Relaxed surfaces of Cu2HgSnSe4 (I-42m)

Miller indices refer to the conventional cell with roughly a = 5.9 Å, c = 11.5 Å. A slab's termination, or an adsorbate's site, needn't be the most stable one. Unless it was free, the lattice is the bulk crystal's, which may come from another functional.

A (111) slab (12 Cu, 6 Hg, 24 Se and 6 Sn atoms), relaxed in r2SCAN with the first 19 atoms held:
48
Lattice="8.2924 0 0 -4.1462 12.2094 0 0 0 25.4845" pbc="T T F"
Se 4.146 3.144 10.545
Hg 0 10.801 11.04
Sn 4.146 10.801 11.04
Se 2.011 0.123 11.593
Se 6.281 0.123 11.593
Cu -2.073 7.397 12.015
Cu 2.073 7.397 12.015
Se 4.146 8.587 12.379
Se 0 8.545 12.495
Hg 0 3.993 12.99
Sn 4.146 3.993 12.99
Se 2.135 5.524 13.543
Se 6.158 5.524 13.543
Cu 2.073 0.588 13.965
Cu 6.219 0.588 13.965
Se 4.146 1.778 14.329
Se 0 1.736 14.445
Sn 0 9.393 14.94
Hg 4.146 9.393 14.94
Sn 0 12.14 6.685
Hg 0 0.799 7.624
Se 2.355 1.651 7.688
Se 5.937 1.651 7.688
Se 0 10.085 8.453
Se 4.146 10.165 8.532
Sn 0 5.235 8.561
Cu -2.079 9.053 8.755
Cu 2.079 9.053 8.755
Hg 4.146 5.658 9.663
Se -1.885 6.893 9.655
Se 1.885 6.893 9.655
Cu 2.041 2.019 10.046
Cu 6.251 2.019 10.046
Se 0 3.281 10.412
Se -2.033 10.948 15.431
Se 2.033 10.948 15.431
Cu 2.098 6.129 15.899
Cu 6.194 6.129 15.899
Se 0 7.268 16.343
Se 4.146 7.208 16.36
Sn 0 2.727 16.87
Hg 4.146 2.561 17.125
Se 2.029 4.187 17.362
Se 6.264 4.187 17.362
Cu -2.05 12.071 17.493
Cu 2.05 12.071 17.493
Se 0 0.555 18.247
Se 4.146 0.285 18.403

A (213) slab (10 Cu, 5 Hg, 20 Se and 5 Sn atoms), relaxed in r2SCAN with the first 14 atoms held:
40
Lattice="7.0824 0 0 2.4273 12.8848 0 0 0 24.9192" pbc="T T F"
Se 4.585 11.831 10.498
Hg 4.655 3.126 10.926
Se 5.975 0.816 11.289
Cu 1.114 5.127 11.467
Se 2.085 2.923 11.677
Sn 4.655 7.128 12.008
Se 5.975 4.938 12.403
Cu 8.196 9.13 12.548
Se 2.158 6.952 12.662
Hg 4.655 11.131 13.089
Se 5.975 8.821 13.452
Cu 5.769 0.247 13.63
Se 2.085 10.928 13.84
Sn 2.228 2.249 14.171
Sn 7.132 3.872 7.132
Se 7.272 12.767 7.331
Cu 3.477 1.678 7.803
Se 1.158 1.656 7.986
Se 4.616 3.706 8.293
Cu 3.532 5.673 8.825
Se 1.22 5.441 9.071
Hg 7.209 7.73 9.271
Se 4.522 7.73 9.44
Sn 7.076 12.105 9.709
Cu 3.583 9.834 9.889
Se 8.344 9.853 10.228
Cu 1.056 1.215 10.29
Se 3.548 0.021 14.606
Se 6.713 2.237 14.743
Cu 5.543 4.501 14.738
Hg 1.893 6.124 15.405
Se 3.437 3.903 15.659
Cu 5.762 8.147 15.803
Se 6.571 5.972 16.226
Sn 2.099 9.929 16.264
Hg 0.132 0.616 16.543
Cu 5.421 11.578 16.46
Se 3.513 7.881 16.64
Se 6.801 9.837 17.161
Se 3.463 11.605 17.813

A (101) slab (12 Cu, 6 Hg, 24 Se and 6 Sn atoms), relaxed in r2SCAN:
48
Lattice="5.8636 0 0 0 12.8942 0 0 0 29.9468" pbc="T T F"
Se 4.488 4.435 7.632
Se 1.676 10.722 7.792
Hg 0.025 12.51 8.223
Cu 3.086 3.271 8.968
Se 1.595 7.085 9
Cu 0.447 9.115 9.058
Se 4.041 0.965 9.193
Sn 5.81 5.234 9.583
Sn 2.982 11.519 9.946
Se 4.384 9.367 10.341
Se 1.263 3.079 10.362
Cu 2.871 7.529 10.947
Cu 5.694 1.199 11.01
Se 4.503 5.943 11.737
Se 1.36 12.37 11.774
Hg 2.935 3.89 12.282
Hg 5.851 10.128 12.501
Se 1.56 8.059 12.949
Se 4.351 1.664 12.979
Cu 0.038 6.329 13.669
Cu 2.821 12.816 13.661
Se 4.256 11.009 14.432
Se 1.45 4.538 14.453
Sn 5.841 2.473 14.94
Sn 2.91 8.869 15.006
Se 1.324 0.333 15.514
Se 4.382 6.804 15.494
Cu 2.97 5.013 16.278
Cu 5.752 11.42 16.285
Se 4.492 3.283 16.998
Se 1.419 9.678 16.967
Hg 2.92 1.214 17.445
Hg 0.003 7.451 17.665
Se 1.571 5.399 18.21
Se 4.292 11.866 18.173
Cu 2.762 10.143 18.937
Cu 5.802 3.813 19
Se 1.452 1.975 19.606
Se 4.195 8.263 19.584
Sn 0.05 12.717 20
Sn 2.878 6.108 20.364
Se 1.11 10.377 20.754
Cu 3.379 2.227 20.889
Se 4.527 4.257 20.947
Cu 0.154 8.071 20.979
Hg 2.957 11.727 21.723
Se 4.608 0.62 22.154
Se 1.556 6.907 22.315

A (111) slab (12 Cu, 6 Hg, 24 Se and 6 Sn atoms), relaxed in r2SCAN with the first 20 atoms held:
48
Lattice="8.2924 0 0 -4.1462 12.2094 0 0 0 25.5574" pbc="T T F"
Se -2.011 6.932 10.618
Se 2.011 6.932 10.618
Cu 2.073 1.996 11.04
Cu 6.219 1.996 11.04
Se 0 3.186 11.404
Se 4.146 3.144 11.52
Hg 0 10.801 12.015
Sn 4.146 10.801 12.015
Se 2.011 0.123 12.568
Se 6.281 0.123 12.568
Cu -2.073 7.397 12.99
Cu 2.073 7.397 12.99
Se 4.146 8.587 13.354
Se 0 8.545 13.47
Hg 0 3.993 13.965
Sn 4.146 3.993 13.965
Se 2.135 5.524 14.518
Se 6.158 5.524 14.518
Cu 2.073 0.588 14.94
Cu 6.219 0.588 14.94
Se 4.146 4.678 7.278
Sn 0 12.176 7.479
Se 0 4.701 7.56
Cu 2.116 3.705 7.751
Cu 6.176 3.705 7.751
Hg 0 0.373 8.638
Se 2.276 1.538 8.668
Se 6.017 1.538 8.668
Se 0 10.207 9.348
Se 4.146 10.022 9.493
Cu -1.996 9.048 9.642
Cu 1.996 9.048 9.642
Hg 4.146 5.385 9.774
Sn 0 5.407 10.004
Se 4.146 1.787 15.341
Se 0 1.759 15.429
Sn 0 9.422 15.929
Hg 4.146 9.27 16.16
Se -2.023 10.909 16.423
Se 2.023 10.909 16.423
Cu -2.068 6.178 16.881
Cu 2.068 6.178 16.881
Se 0 7.303 17.357
Se 4.146 7.086 17.544
Hg 4.146 3.302 17.577
Sn 0 2.594 17.934
Se 1.919 4.282 18.405
Se 6.373 4.282 18.405
